Relaxed structures from a DFT study of SiH2SiH2 adsorbed on Si-terminated NiSi2(111)

They can include metastable forms and reference structures, such as a clean host or a free molecule. Learned potentials proposed many of the starting structures, and made any amorphous part.

A slab (H4Ni36Si74), relaxed in rev-vdW-DF2 with the first 54 atoms held:
114
Lattice="11.5344 0 0 -5.7672 9.9891 0 0 0 27.5" pbc="T T F"
Si 0 2.22 6
Si 3.845 2.22 6
Si 7.69 2.22 6
Si -1.922 5.55 6
Si 1.922 5.55 6
Si 5.767 5.55 6
Si -3.845 8.879 6
Si 0 8.879 6
Si 3.845 8.879 6
Ni 1.922 1.11 6.785
Ni 5.767 1.11 6.785
Ni 9.612 1.11 6.785
Ni 0 4.44 6.785
Ni 3.845 4.44 6.785
Ni 7.69 4.44 6.785
Ni -1.922 7.769 6.785
Ni 1.922 7.769 6.785
Ni 5.767 7.769 6.785
Si 0 0 7.57
Si 3.845 0 7.57
Si 7.69 0 7.57
Si -1.922 3.33 7.57
Si 1.922 3.33 7.57
Si 5.767 3.33 7.57
Si -3.845 6.659 7.57
Si 0 6.659 7.57
Si 3.845 6.659 7.57
Si 1.922 1.11 9.139
Si 5.767 1.11 9.139
Si 9.612 1.11 9.139
Si 0 4.44 9.139
Si 3.845 4.44 9.139
Si 7.69 4.44 9.139
Si -1.922 7.769 9.139
Si 1.922 7.769 9.139
Si 5.767 7.769 9.139
Ni 0 0 9.924
Ni 3.845 0 9.924
Ni 7.69 0 9.924
Ni -1.922 3.33 9.924
Ni 1.922 3.33 9.924
Ni 5.767 3.33 9.924
Ni -3.845 6.659 9.924
Ni 0 6.659 9.924
Ni 3.845 6.659 9.924
Si 0 2.22 10.709
Si 3.845 2.22 10.709
Si 7.69 2.22 10.709
Si -1.922 5.55 10.709
Si 1.922 5.55 10.709
Si 5.767 5.55 10.709
Si -3.845 8.879 10.709
Si 0 8.879 10.709
Si 3.845 8.879 10.709
Si -1.889 3.309 12.277
Si 1.963 3.311 12.266
Si 5.794 3.31 12.266
Si -3.812 6.638 12.279
Si 0.032 6.638 12.279
Si 3.877 6.645 12.275
Si -5.73 9.972 12.278
Si -1.889 9.965 12.278
Si 1.952 9.97 12.278
Ni 0.054 2.206 13.053
Ni 3.881 2.196 13.062
Ni 7.709 2.204 13.052
Ni -1.889 5.521 13.061
Ni 1.967 5.523 13.053
Ni 5.792 5.523 13.053
Ni -3.812 8.861 13.065
Ni 0.038 8.859 13.066
Ni 3.881 8.863 13.074
Si 9.65 1.105 13.779
Si 1.959 7.739 13.837
Si 5.807 7.739 13.835
Si 1.965 1.086 13.856
Si 5.802 1.085 13.855
Si 0.044 4.423 13.855
Si 3.882 4.41 13.861
Si 7.72 4.422 13.854
Si -1.885 7.739 13.856
Si 0.074 2.2 15.448
Si 3.901 2.169 15.443
Si 7.731 2.2 15.447
Si 1.991 5.511 15.438
Si 5.812 5.51 15.436
Si -1.865 5.505 15.451
Si -3.781 8.835 15.464
Si 0.051 8.834 15.466
Si 3.902 8.864 15.472
Ni 9.67 1.135 16.025
Ni 1.983 7.721 16.124
Ni 5.822 7.719 16.122
Ni 1.984 1.064 16.158
Ni 5.819 1.065 16.157
Ni 0.072 4.418 16.164
Ni 3.902 4.385 16.171
Ni 7.733 4.418 16.163
Ni -1.865 7.72 16.166
Si -1.867 3.287 16.899
Si 1.974 3.279 16.888
Si 5.828 3.279 16.887
Si -3.802 6.628 16.889
Si 0.069 6.628 16.893
Si 3.901 6.622 16.899
Si -5.743 9.954 16.891
Si -1.866 9.953 16.91
Si 2.012 9.955 16.89
Si 8.471 0.057 19.14
Si 10.856 0.051 19.14
H -0.218 1.361 19.707
H 8.016 1.373 19.7
H 2.121 8.943 19.973
H 5.664 8.93 19.967

A slab (H4Ni36Si74), relaxed in rev-vdW-DF2 with the first 54 atoms held:
114
Lattice="11.5344 0 0 -5.7672 9.9891 0 0 0 27.5" pbc="T T F"
Si 0 2.22 6
Si 3.845 2.22 6
Si 7.69 2.22 6
Si -1.922 5.55 6
Si 1.922 5.55 6
Si 5.767 5.55 6
Si -3.845 8.879 6
Si 0 8.879 6
Si 3.845 8.879 6
Ni 1.922 1.11 6.785
Ni 5.767 1.11 6.785
Ni 9.612 1.11 6.785
Ni 0 4.44 6.785
Ni 3.845 4.44 6.785
Ni 7.69 4.44 6.785
Ni -1.922 7.769 6.785
Ni 1.922 7.769 6.785
Ni 5.767 7.769 6.785
Si 0 0 7.57
Si 3.845 0 7.57
Si 7.69 0 7.57
Si -1.922 3.33 7.57
Si 1.922 3.33 7.57
Si 5.767 3.33 7.57
Si -3.845 6.659 7.57
Si 0 6.659 7.57
Si 3.845 6.659 7.57
Si 1.922 1.11 9.139
Si 5.767 1.11 9.139
Si 9.612 1.11 9.139
Si 0 4.44 9.139
Si 3.845 4.44 9.139
Si 7.69 4.44 9.139
Si -1.922 7.769 9.139
Si 1.922 7.769 9.139
Si 5.767 7.769 9.139
Ni 0 0 9.924
Ni 3.845 0 9.924
Ni 7.69 0 9.924
Ni -1.922 3.33 9.924
Ni 1.922 3.33 9.924
Ni 5.767 3.33 9.924
Ni -3.845 6.659 9.924
Ni 0 6.659 9.924
Ni 3.845 6.659 9.924
Si 0 2.22 10.709
Si 3.845 2.22 10.709
Si 7.69 2.22 10.709
Si -1.922 5.55 10.709
Si 1.922 5.55 10.709
Si 5.767 5.55 10.709
Si -3.845 8.879 10.709
Si 0 8.879 10.709
Si 3.845 8.879 10.709
Si 3.88 0.004 12.26
Si -1.887 3.305 12.277
Si 1.949 3.312 12.283
Si 5.813 3.312 12.283
Si -3.806 6.636 12.27
Si 0.031 6.634 12.27
Si 3.879 6.631 12.274
Si -5.731 9.972 12.268
Si 1.955 9.972 12.268
Ni -3.788 8.868 13.035
Ni 0.018 8.865 13.034
Ni 0.026 2.184 13.088
Ni 3.884 2.222 13.074
Ni 7.741 2.183 13.089
Ni -1.886 5.527 13.065
Ni 1.958 5.529 13.069
Ni 5.806 5.529 13.07
Ni 3.882 8.861 13.058
Si 1.97 1.094 13.848
Si 5.8 1.092 13.848
Si -1.881 7.74 13.841
Si 1.947 7.755 13.798
Si 5.824 7.756 13.799
Si 9.655 1.076 13.914
Si 0.037 4.414 13.858
Si 3.886 4.439 13.885
Si 7.733 4.412 13.861
Si -1.864 5.51 15.449
Si -3.74 8.847 15.392
Si 0.016 8.847 15.391
Si 3.905 8.818 15.409
Si 0.044 2.164 15.477
Si 3.904 2.238 15.457
Si 7.766 2.163 15.478
Si 1.962 5.51 15.468
Si 5.848 5.511 15.469
Ni 5.808 1.091 16.15
Ni 1.939 7.748 16.069
Ni 5.873 7.749 16.07
Ni 2.001 1.09 16.151
Ni 0.046 4.378 16.165
Ni 7.762 4.378 16.168
Ni 3.906 4.463 16.206
Ni -1.86 7.728 16.16
Ni 9.673 1.005 16.321
Si -5.625 9.91 16.846
Si -1.863 3.298 16.929
Si 1.997 3.316 16.928
Si 5.812 3.314 16.928
Si -3.787 6.625 16.894
Si 0.062 6.623 16.892
Si 3.908 6.721 16.922
Si 1.896 9.909 16.85
Si -1.863 9.951 16.869
Si 9.676 0.271 18.643
Si 3.899 7.867 19.003
H 10.85 0.839 19.408
H 8.506 0.855 19.402
H 2.674 7.513 19.795
H 5.115 7.506 19.806
